Relaxed structures from a DFT study of CHCHCHCHC adsorbed on Rh(111)

They can include metastable forms and reference structures, such as a clean host or a free molecule. Learned potentials proposed many of the starting structures, and made any amorphous part.

A slab (C5H4Rh64), relaxed in rev-vdW-DF2 with the first 32 atoms held:
73
Lattice="10.7803 0 0 -5.3901 9.336 0 0 0 22.5" pbc="T T F"
Rh 0 1.556 6
Rh 2.695 1.556 6
Rh 5.39 1.556 6
Rh 8.085 1.556 6
Rh -1.347 3.89 6
Rh 1.347 3.89 6
Rh 4.043 3.89 6
Rh 6.738 3.89 6
Rh -2.695 6.224 6
Rh 0 6.224 6
Rh 2.695 6.224 6
Rh 5.39 6.224 6
Rh -4.043 8.558 6
Rh -1.348 8.558 6
Rh 1.348 8.558 6
Rh 4.043 8.558 6
Rh 1.347 0.778 8.2
Rh 4.043 0.778 8.2
Rh 6.738 0.778 8.2
Rh 9.433 0.778 8.2
Rh 0 3.112 8.2
Rh 2.695 3.112 8.2
Rh 5.39 3.112 8.2
Rh 8.085 3.112 8.2
Rh -1.347 5.446 8.2
Rh 1.347 5.446 8.2
Rh 4.043 5.446 8.2
Rh 6.738 5.446 8.2
Rh -2.695 7.78 8.2
Rh 0 7.78 8.2
Rh 2.695 7.78 8.2
Rh 5.39 7.78 8.2
Rh 0.003 0.005 10.352
Rh 2.686 -0.001 10.372
Rh 5.386 0.004 10.359
Rh -1.342 2.328 10.38
Rh 1.342 2.323 10.373
Rh 4.034 2.342 10.361
Rh 6.742 2.348 10.361
Rh -0.008 4.667 10.364
Rh 2.688 4.671 10.363
Rh 5.388 4.703 10.401
Rh 8.077 4.67 10.364
Rh -4.046 7.009 10.376
Rh -1.362 7.001 10.366
Rh 1.347 7.003 10.365
Rh 4.055 7.003 10.378
Rh 2.707 9.334 10.366
Rh 2.726 1.583 12.532
Rh 5.388 1.567 12.524
Rh 8.04 1.581 12.523
Rh -1.354 3.893 12.538
Rh 1.324 3.872 12.536
Rh 4.022 3.884 12.529
Rh 6.73 3.884 12.527
Rh 0 6.218 12.529
Rh 2.642 6.198 12.528
Rh 3.967 8.537 12.544
Rh -1.304 8.582 12.52
Rh 1.324 8.567 12.526
Rh -2.674 6.225 12.615
Rh -0.011 1.56 12.668
Rh 5.329 6.178 12.749
Rh -3.956 8.538 12.676
C 5.391 9.291 13.806
C -3.403 7.275 14.198
C 4.572 8.463 14.628
C 6.233 6.517 14.693
C 4.915 7.053 14.816
H -2.63 7.594 14.916
H 6.437 5.594 15.251
H 3.788 8.885 15.265
H 4.186 6.457 15.372

A slab (C5H4Rh64), relaxed in rev-vdW-DF2 with the first 32 atoms held:
73
Lattice="10.7803 0 0 -5.3901 9.336 0 0 0 22.5" pbc="T T F"
Rh 0 1.556 6
Rh 2.695 1.556 6
Rh 5.39 1.556 6
Rh 8.085 1.556 6
Rh -1.347 3.89 6
Rh 1.347 3.89 6
Rh 4.043 3.89 6
Rh 6.738 3.89 6
Rh -2.695 6.224 6
Rh 0 6.224 6
Rh 2.695 6.224 6
Rh 5.39 6.224 6
Rh -4.043 8.558 6
Rh -1.348 8.558 6
Rh 1.348 8.558 6
Rh 4.043 8.558 6
Rh 1.347 0.778 8.2
Rh 4.043 0.778 8.2
Rh 6.738 0.778 8.2
Rh 9.433 0.778 8.2
Rh 0 3.112 8.2
Rh 2.695 3.112 8.2
Rh 5.39 3.112 8.2
Rh 8.085 3.112 8.2
Rh -1.347 5.446 8.2
Rh 1.347 5.446 8.2
Rh 4.043 5.446 8.2
Rh 6.738 5.446 8.2
Rh -2.695 7.78 8.2
Rh 0 7.78 8.2
Rh 2.695 7.78 8.2
Rh 5.39 7.78 8.2
Rh 0.002 0.011 10.36
Rh 2.689 0.01 10.364
Rh 5.377 0.013 10.386
Rh 8.078 0.004 10.366
Rh -1.345 2.332 10.36
Rh 1.36 2.325 10.387
Rh 4.03 2.323 10.36
Rh 6.72 2.327 10.374
Rh 0.004 4.665 10.354
Rh 2.695 4.663 10.368
Rh 5.373 4.664 10.378
Rh 8.076 4.671 10.351
Rh -4.04 7.016 10.368
Rh -1.352 7.019 10.37
Rh 1.343 7.01 10.364
Rh 4.043 7.006 10.361
Rh -0.046 1.584 12.533
Rh 8.095 1.56 12.529
Rh -1.351 3.897 12.52
Rh 1.305 3.913 12.531
Rh 6.768 3.909 12.511
Rh -2.696 6.19 12.512
Rh 0.009 6.206 12.527
Rh 2.694 6.23 12.524
Rh 5.39 6.241 12.528
Rh 1.397 8.539 12.537
Rh 4.043 8.563 12.537
Rh 5.456 1.555 12.648
Rh 4.057 3.938 12.577
Rh -4.1 8.528 12.621
Rh -1.282 8.499 12.604
Rh 2.656 1.6 12.72
C -2.765 9.286 13.8
C 3.99 2.373 14.014
H 3.844 3.445 14.434
C 4.911 1.595 14.805
C -1.823 8.802 14.757
C 4.702 0.228 15.127
H -2.003 7.853 15.269
H 5.673 2.123 15.387
H 0.047 9.086 15.782

A slab (C5H4Rh64), relaxed in rev-vdW-DF2 with the first 32 atoms held:
73
Lattice="10.7803 0 0 -5.3901 9.336 0 0 0 22.5" pbc="T T F"
Rh 0 1.556 6
Rh 2.695 1.556 6
Rh 5.39 1.556 6
Rh 8.085 1.556 6
Rh -1.347 3.89 6
Rh 1.347 3.89 6
Rh 4.043 3.89 6
Rh 6.738 3.89 6
Rh -2.695 6.224 6
Rh 0 6.224 6
Rh 2.695 6.224 6
Rh 5.39 6.224 6
Rh -4.043 8.558 6
Rh -1.348 8.558 6
Rh 1.348 8.558 6
Rh 4.043 8.558 6
Rh 1.347 0.778 8.2
Rh 4.043 0.778 8.2
Rh 6.738 0.778 8.2
Rh 9.433 0.778 8.2
Rh 0 3.112 8.2
Rh 2.695 3.112 8.2
Rh 5.39 3.112 8.2
Rh 8.085 3.112 8.2
Rh -1.347 5.446 8.2
Rh 1.347 5.446 8.2
Rh 4.043 5.446 8.2
Rh 6.738 5.446 8.2
Rh -2.695 7.78 8.2
Rh 0 7.78 8.2
Rh 2.695 7.78 8.2
Rh 5.39 7.78 8.2
Rh -0.005 0.008 10.366
Rh 8.077 0.007 10.379
Rh 1.339 2.332 10.365
Rh 4.035 2.331 10.363
Rh 6.734 2.329 10.37
Rh 9.418 2.336 10.374
Rh -2.697 4.676 10.367
Rh -0.01 4.67 10.363
Rh 2.682 4.669 10.361
Rh 5.386 4.666 10.358
Rh -4.041 7.01 10.361
Rh -1.341 7.021 10.389
Rh 1.331 7.005 10.366
Rh 4.029 7.008 10.361
Rh -2.681 9.329 10.389
Rh 0 9.33 10.368
Rh -0.041 1.566 12.537
Rh 2.642 1.591 12.52
Rh -1.368 3.899 12.527
Rh 1.326 3.896 12.523
Rh 4.026 3.905 12.52
Rh 6.731 3.935 12.528
Rh -2.715 6.228 12.525
Rh 2.733 6.197 12.528
Rh 5.391 6.225 12.522
Rh 4.085 8.531 12.535
Rh -4.063 8.569 12.535
Rh 5.322 1.614 12.566
Rh 0.01 6.232 12.602
Rh 8.078 1.543 12.68
Rh 1.391 8.486 12.701
Rh -1.418 8.605 12.745
C 6.697 0.757 13.843
C 0.538 7.37 14.204
C 5.558 1.051 14.643
C -0.69 7.974 14.701
C 4.5 0.048 14.812
H 1.191 6.834 14.912
H 5.523 1.935 15.288
H -1.392 7.333 15.25
H 3.616 0.383 15.361

A slab (C5H4Rh64), relaxed in rev-vdW-DF2 with the first 32 atoms held:
73
Lattice="10.7803 0 0 -5.3901 9.336 0 0 0 22.5" pbc="T T F"
Rh 0 1.556 6
Rh 2.695 1.556 6
Rh 5.39 1.556 6
Rh 8.085 1.556 6
Rh -1.347 3.89 6
Rh 1.347 3.89 6
Rh 4.043 3.89 6
Rh 6.738 3.89 6
Rh -2.695 6.224 6
Rh 0 6.224 6
Rh 2.695 6.224 6
Rh 5.39 6.224 6
Rh -4.043 8.558 6
Rh -1.348 8.558 6
Rh 1.348 8.558 6
Rh 4.043 8.558 6
Rh 1.347 0.778 8.2
Rh 4.043 0.778 8.2
Rh 6.738 0.778 8.2
Rh 9.433 0.778 8.2
Rh 0 3.112 8.2
Rh 2.695 3.112 8.2
Rh 5.39 3.112 8.2
Rh 8.085 3.112 8.2
Rh -1.347 5.446 8.2
Rh 1.347 5.446 8.2
Rh 4.043 5.446 8.2
Rh 6.738 5.446 8.2
Rh -2.695 7.78 8.2
Rh 0 7.78 8.2
Rh 2.695 7.78 8.2
Rh 5.39 7.78 8.2
Rh 8.078 0.004 10.363
Rh 1.332 2.338 10.358
Rh 4.038 2.336 10.356
Rh 6.735 2.345 10.384
Rh 9.422 2.348 10.392
Rh -0.021 4.67 10.378
Rh 2.682 4.667 10.358
Rh 5.394 4.664 10.362
Rh 8.081 4.672 10.375
Rh -4.037 6.995 10.372
Rh -1.356 6.995 10.376
Rh 1.346 6.998 10.35
Rh 4.054 6.988 10.377
Rh -2.702 9.33 10.362
Rh -0.01 9.331 10.362
Rh 5.383 9.333 10.363
Rh 0 1.537 12.531
Rh 5.371 1.542 12.526
Rh 8.07 1.513 12.524
Rh 2.682 1.556 12.525
Rh 1.371 3.867 12.527
Rh 3.994 3.878 12.514
Rh 2.661 6.22 12.523
Rh 1.329 8.547 12.523
Rh 4.023 8.55 12.525
Rh -4.057 8.596 12.533
Rh -1.376 8.607 12.536
Rh 6.674 3.841 12.615
Rh 0.017 6.28 12.605
Rh 5.334 6.25 12.571
Rh -1.335 3.807 12.697
Rh -2.736 6.269 12.754
C -1.254 5.569 13.857
C 6.76 5.438 14.071
H 5.918 6.029 14.546
C 7.043 4.178 14.71
C -1.223 4.473 14.761
C 8.384 3.683 14.917
H 6.266 3.711 15.327
H -0.307 4.203 15.294
H 8.479 2.738 15.459
